Relaxed structures: Fm-3m MgSe(100) on R-3m La2GeI2(0001)

8 cells of MgSe(100) on 7 of La2GeI2(0001), with [01-1] along [10-10]; the film is strained by +1.6% and +0.6% in the plane and −0.4% along its normal. The learned potential PET-MAD placed the film on the substrate, for up to three pairs of terminations. DFT then relaxed up to 6 Å on each side of the interface, with the rest of the substrate held and the rest of the film rigid, and the same atoms of each slab alone.

The interface (21 Ge, 42 I, 42 La, 56 Mg and 56 Se atoms), relaxed in r2SCAN+rVV10:
217
Lattice="0 7.7546 0 -15.6699 -3.8773 0 0 0 64" pbc="T T F"
I -13.433 0.007 7.58
I -8.955 0.007 7.58
I -4.478 0.007 7.58
I -0.001 0.007 7.58
I -11.194 3.884 7.58
I -6.717 3.884 7.58
I -2.24 3.884 7.58
La -13.433 -2.583 9.655
La -11.194 1.294 9.655
La -6.717 1.294 9.655
La -2.24 1.294 9.655
La -8.956 5.171 9.655
La -4.479 5.171 9.655
La -0.002 5.171 9.655
Ge -11.194 -1.289 11.325
Ge -6.717 -1.289 11.325
Ge -13.433 2.588 11.325
Ge -8.956 2.588 11.325
Ge -4.479 2.588 11.325
Ge -0.002 2.588 11.325
Ge -2.24 6.465 11.325
La -13.431 0 13.014
La -8.954 0 13.014
La -4.477 0 13.014
La 0 0 13.014
La -11.193 3.877 13.014
La -6.716 3.877 13.014
La -2.239 3.877 13.014
I -13.431 -2.585 15.076
I -11.193 1.292 15.076
I -6.716 1.292 15.076
I -2.239 1.292 15.076
I -8.954 5.17 15.076
I -4.477 5.17 15.076
I 0 5.17 15.076
I -11.193 -1.292 18.416
I -6.716 -1.292 18.416
I -13.431 2.585 18.416
I -8.954 2.585 18.416
I -4.477 2.585 18.416
I 0 2.585 18.416
I -2.239 6.462 18.416
La -13.431 0 20.478
La -8.954 0 20.478
La -4.477 0 20.478
La 0 0 20.478
La -11.193 3.877 20.478
La -6.716 3.877 20.478
La -2.239 3.877 20.478
Ge -13.431 -2.585 22.154
Ge -11.193 1.292 22.154
Ge -6.716 1.292 22.154
Ge -2.239 1.292 22.154
Ge -8.954 5.17 22.154
Ge -4.477 5.17 22.154
Ge 0 5.17 22.154
La -11.193 -1.292 23.829
La -6.716 -1.292 23.829
La -13.431 2.585 23.829
La -8.954 2.585 23.829
La -4.477 2.585 23.829
La 0 2.585 23.829
La -2.239 6.462 23.829
I -13.431 0 25.891
I -8.954 0 25.891
I -4.477 0 25.891
I 0 0 25.891
I -11.193 3.877 25.891
I -6.716 3.877 25.891
I -2.239 3.877 25.891
I -13.431 -2.585 29.231
I -11.193 1.292 29.231
I -6.716 1.292 29.231
I -2.239 1.292 29.231
I -8.954 5.17 29.231
I -4.477 5.17 29.231
I 0 5.17 29.231
La -11.193 -1.292 31.293
La -6.716 -1.292 31.293
La -13.431 2.585 31.293
La -8.954 2.585 31.293
La -4.477 2.585 31.293
La 0 2.585 31.293
La -2.239 6.462 31.293
Ge -13.43 -0.001 32.966
Ge -8.955 0 32.967
Ge -4.478 -0.001 32.967
Ge -11.195 3.875 32.964
Ge -6.716 3.875 32.963
Ge -2.237 3.875 32.965
Ge -0.002 7.753 32.966
La -13.441 -2.588 34.646
La -15.659 1.29 34.647
La -11.187 1.292 34.647
La -6.717 1.293 34.647
La -2.247 1.292 34.647
La -8.957 5.166 34.644
La -4.471 5.166 34.645
I -6.711 -1.297 36.645
I -11.218 -1.295 36.655
I -13.395 2.587 36.701
I -8.943 2.59 36.721
I -4.5 2.589 36.717
I -0.039 2.586 36.69
I -2.207 6.46 36.664
Se -14.637 -3.224 40.023
Se -14.636 0.654 40.024
Se -10.72 0.654 40.023
Se -6.801 0.654 40.023
Se -2.883 0.654 40.023
Se -10.721 4.53 40.023
Se -6.801 4.529 40.023
Se -2.883 4.53 40.023
Mg -12.678 -1.284 40.245
Mg -12.68 2.592 40.226
Mg -8.762 2.592 40.215
Mg -4.842 2.592 40.217
Mg -0.924 2.593 40.231
Mg -0.927 6.47 40.242
Mg -8.761 -1.285 40.253
Mg -4.844 6.47 40.251
Mg -14.635 -3.224 42.765
Se -12.677 -1.284 42.842
Se -8.759 -1.285 42.844
Mg -14.635 0.656 42.765
Mg -10.718 0.659 42.764
Mg -6.8 0.661 42.764
Mg -2.883 0.659 42.764
Se -12.677 2.593 42.837
Se -8.759 2.593 42.833
Se -4.842 2.593 42.834
Se -0.924 2.593 42.838
Mg -10.718 4.527 42.764
Mg -6.8 4.525 42.764
Mg -2.883 4.528 42.764
Se -4.842 6.47 42.843
Se -0.924 6.47 42.841
Se -14.638 -3.223 45.532
Mg -12.679 -1.284 45.532
Mg -8.761 -1.284 45.532
Se -14.638 0.654 45.532
Se -10.72 0.654 45.532
Se -6.803 0.654 45.532
Se -2.885 0.654 45.532
Mg -12.679 2.593 45.532
Mg -8.761 2.593 45.532
Mg -4.844 2.593 45.532
Mg -0.927 2.593 45.532
Se -10.72 4.532 45.532
Se -6.803 4.532 45.532
Se -2.885 4.532 45.532
Mg -4.844 6.47 45.532
Mg -0.927 6.47 45.532
Mg -14.638 -3.223 48.246
Se -12.679 -1.284 48.246
Se -8.761 -1.284 48.246
Mg -14.638 0.654 48.246
Mg -10.72 0.654 48.246
Mg -6.803 0.654 48.246
Mg -2.885 0.654 48.246
Se -12.679 2.593 48.246
Se -8.761 2.593 48.246
Se -4.844 2.593 48.246
Se -0.927 2.593 48.246
Mg -10.72 4.532 48.246
Mg -6.803 4.532 48.246
Mg -2.885 4.532 48.246
Se -4.844 6.47 48.246
Se -0.927 6.47 48.246
Se -14.638 -3.223 50.96
Mg -12.679 -1.284 50.96
Mg -8.761 -1.284 50.96
Se -14.638 0.654 50.96
Se -10.72 0.654 50.96
Se -6.803 0.654 50.96
Se -2.885 0.654 50.96
Mg -12.679 2.593 50.96
Mg -8.761 2.593 50.96
Mg -4.844 2.593 50.96
Mg -0.927 2.593 50.96
Se -10.72 4.532 50.96
Se -6.803 4.532 50.96
Se -2.885 4.532 50.96
Mg -4.844 6.47 50.96
Mg -0.927 6.47 50.96
Se -12.68 -1.287 53.633
Se -8.762 -1.288 53.633
Se -12.68 2.59 53.633
Se -8.762 2.59 53.633
Se -4.845 2.59 53.633
Se -0.927 2.59 53.633
Se -4.845 6.467 53.633
Se -0.927 6.467 53.633
Mg -14.634 -3.221 53.733
Mg -14.634 0.656 53.733
Mg -10.717 0.656 53.733
Mg -6.799 0.656 53.733
Mg -2.882 0.656 53.733
Mg -10.717 4.533 53.733
Mg -6.799 4.533 53.733
Mg -2.882 4.533 53.733
Mg -12.675 -1.287 56.25
Mg -8.757 -1.287 56.25
Mg -12.675 2.591 56.25
Mg -8.757 2.591 56.25
Mg -4.84 2.591 56.25
Mg -0.922 2.591 56.25
Mg -4.84 6.468 56.25
Mg -0.922 6.468 56.25
Se -14.633 -3.23 56.457
Se -14.633 0.648 56.457
Se -10.716 0.648 56.457
Se -6.798 0.648 56.457
Se -2.881 0.648 56.457
Se -10.716 4.525 56.457
Se -6.798 4.525 56.457
Se -2.881 4.525 56.457

The strained slab of Fm-3m MgSe(100) alone (56 Mg and 56 Se atoms), relaxed in r2SCAN+rVV10:
112
Lattice="0 7.7546 0 -15.6699 -3.8773 0 0 0 30.24" pbc="T T F"
Se -14.638 -3.221 6.888
Se -14.638 0.656 6.888
Se -10.72 0.656 6.888
Se -6.803 0.656 6.888
Se -2.885 0.656 6.888
Se -10.72 4.533 6.888
Se -6.803 4.533 6.888
Se -2.885 4.533 6.888
Mg -12.679 -1.282 7.116
Mg -8.762 -1.282 7.116
Mg -12.679 2.595 7.116
Mg -8.762 2.595 7.116
Mg -4.844 2.595 7.116
Mg -0.927 2.595 7.116
Mg -4.844 6.473 7.116
Mg -0.927 6.473 7.116
Mg -14.637 -3.22 9.63
Mg -14.637 0.657 9.63
Mg -10.719 0.657 9.63
Mg -6.802 0.657 9.63
Mg -2.884 0.657 9.63
Mg -10.719 4.534 9.63
Mg -6.802 4.534 9.63
Mg -2.884 4.534 9.63
Se -12.678 -1.282 9.721
Se -8.761 -1.282 9.721
Se -12.678 2.595 9.721
Se -8.761 2.595 9.721
Se -4.843 2.595 9.721
Se -0.926 2.595 9.721
Se -4.843 6.473 9.721
Se -0.926 6.473 9.721
Se -14.636 -3.219 12.406
Mg -12.678 -1.28 12.406
Mg -8.76 -1.28 12.406
Se -14.636 0.658 12.406
Se -10.719 0.658 12.406
Se -6.801 0.658 12.406
Se -2.884 0.658 12.406
Mg -12.678 2.597 12.406
Mg -8.76 2.597 12.406
Mg -4.843 2.597 12.406
Mg -0.925 2.597 12.406
Se -10.719 4.536 12.406
Se -6.801 4.536 12.406
Se -2.884 4.536 12.406
Mg -4.843 6.474 12.406
Mg -0.925 6.474 12.406
Mg -14.636 -3.219 15.12
Se -12.678 -1.28 15.12
Se -8.76 -1.28 15.12
Mg -14.636 0.658 15.12
Mg -10.719 0.658 15.12
Mg -6.801 0.658 15.12
Mg -2.884 0.658 15.12
Se -12.678 2.597 15.12
Se -8.76 2.597 15.12
Se -4.843 2.597 15.12
Se -0.925 2.597 15.12
Mg -10.719 4.536 15.12
Mg -6.801 4.536 15.12
Mg -2.884 4.536 15.12
Se -4.843 6.474 15.12
Se -0.925 6.474 15.12
Se -14.636 -3.219 17.834
Mg -12.678 -1.28 17.834
Mg -8.76 -1.28 17.834
Se -14.636 0.658 17.834
Se -10.719 0.658 17.834
Se -6.801 0.658 17.834
Se -2.884 0.658 17.834
Mg -12.678 2.597 17.834
Mg -8.76 2.597 17.834
Mg -4.843 2.597 17.834
Mg -0.925 2.597 17.834
Se -10.719 4.536 17.834
Se -6.801 4.536 17.834
Se -2.884 4.536 17.834
Mg -4.843 6.474 17.834
Mg -0.925 6.474 17.834
Se -12.678 -1.283 20.508
Se -8.761 -1.283 20.508
Se -12.678 2.594 20.508
Se -8.761 2.594 20.508
Se -4.844 2.594 20.508
Se -0.926 2.594 20.508
Se -4.844 6.471 20.508
Se -0.926 6.471 20.508
Mg -14.633 -3.217 20.608
Mg -14.633 0.66 20.608
Mg -10.715 0.66 20.608
Mg -6.798 0.66 20.608
Mg -2.88 0.66 20.608
Mg -10.715 4.537 20.608
Mg -6.798 4.537 20.608
Mg -2.88 4.537 20.608
Mg -12.673 -1.283 23.124
Mg -8.756 -1.283 23.124
Mg -12.673 2.595 23.124
Mg -8.756 2.595 23.124
Mg -4.838 2.595 23.124
Mg -0.921 2.595 23.124
Mg -4.838 6.472 23.124
Mg -0.921 6.472 23.124
Se -14.632 -3.226 23.331
Se -14.632 0.652 23.331
Se -10.715 0.652 23.331
Se -6.797 0.652 23.331
Se -2.88 0.652 23.331
Se -10.715 4.529 23.331
Se -6.797 4.529 23.331
Se -2.88 4.529 23.331
